Relaxed structures: R-3m Bi2Te2S(0001) on Fm-3m PbS(111)

2 cells of Bi2Te2S(0001) on 2 of PbS(111), with [1-210] along [10-1]; the film is strained by −1.3% and −1.3% in the plane and +1.2% along its normal. The learned potential PET-MAD placed the film on the substrate, for up to three pairs of terminations. DFT then relaxed up to 6 Å on each side of the interface, with the rest of the substrate held and the rest of the film rigid, and the same atoms of each slab alone.

The interface (12 Bi, 14 Pb, 20 S and 12 Te atoms), relaxed in r2SCAN+rVV10:
58
Lattice="4.2033 0 0 0 7.2804 0 0 0 67.2" pbc="T T F"
Pb 2.106 6.238 6.731
S 0.001 5.035 8.043
S 2.097 1.086 8.25
Pb 4.2 0.047 9.883
Pb 2.106 3.638 9.889
S 0.001 2.513 11.556
S 2.101 5.988 11.652
Pb 2.102 1.213 13.335
Pb 0 4.854 13.335
S 0 0 15.051
S 2.102 3.64 15.051
Pb 0 2.427 16.767
Pb 2.102 6.067 16.767
S 2.102 1.213 18.483
S 0 4.854 18.483
Pb 0 0 20.199
Pb 2.102 3.64 20.199
S 0 2.427 21.915
S 2.102 6.067 21.915
Pb 2.102 1.213 23.631
Pb 0 4.854 23.631
S 2.102 3.704 25.314
S 0 7.223 25.378
Pb 2.102 6.071 27.042
Pb 0 2.35 27.082
S 2.102 1.27 28.72
S 0.001 4.771 28.834
Pb 2.103 3.514 30.11
Te 0.004 2.322 32.717
Te 2.106 6.058 32.662
Bi 0.004 4.81 34.445
Bi 2.106 1.148 34.547
S 2.105 3.601 36.247
S 0.004 7.218 36.263
Bi 0.005 2.383 38.016
Bi 2.107 6.024 38.016
Te 2.105 1.17 39.821
Te 0.003 4.81 39.821
Te 2.112 3.595 43.029
Te 0.011 7.235 43.029
Bi 0.011 2.384 44.83
Bi 2.113 6.024 44.83
S 2.109 1.169 46.582
S 0.007 4.809 46.582
Bi 2.107 3.597 48.337
Bi 0.005 7.237 48.337
Te 0.003 2.383 50.141
Te 2.105 6.023 50.141
Te 2.112 1.168 53.35
Te 0.011 4.808 53.35
Bi 2.113 3.597 55.151
Bi 0.011 7.237 55.151
S 0.013 2.38 56.898
S 2.114 6.02 56.898
Bi 2.111 1.165 58.667
Bi 0.01 4.806 58.667
Te 2.11 3.593 60.467
Te 0.009 7.234 60.467

The strained slab of R-3m Bi2Te2S(0001) alone (12 Bi, 6 S and 12 Te atoms), relaxed in r2SCAN+rVV10:
30
Lattice="4.2033 0 0 0 7.2804 0 0 0 40.96" pbc="T T F"
Te 0.003 2.366 6.597
Te 2.105 6.007 6.597
Bi 2.105 1.154 8.396
Bi 0.003 4.795 8.396
S 2.106 3.578 10.165
S 0.005 7.22 10.164
Bi 0.006 2.364 11.912
Bi 2.108 6.005 11.912
Te 2.106 1.151 13.717
Te 0.004 4.791 13.717
Te 2.113 3.576 16.925
Te 0.011 7.216 16.925
Bi 0.012 2.365 18.727
Bi 2.114 6.005 18.727
S 2.11 1.15 20.479
S 0.008 4.79 20.479
Bi 2.108 3.578 22.233
Bi 0.006 7.218 22.233
Te 0.004 2.364 24.037
Te 2.106 6.004 24.037
Te 2.113 1.149 27.246
Te 0.011 4.789 27.246
Bi 2.114 3.578 29.047
Bi 0.012 7.218 29.047
S 0.013 2.361 30.794
S 2.115 6.001 30.794
Bi 2.112 1.146 32.563
Bi 0.011 4.787 32.563
Te 2.111 3.575 34.363
Te 0.01 7.215 34.363
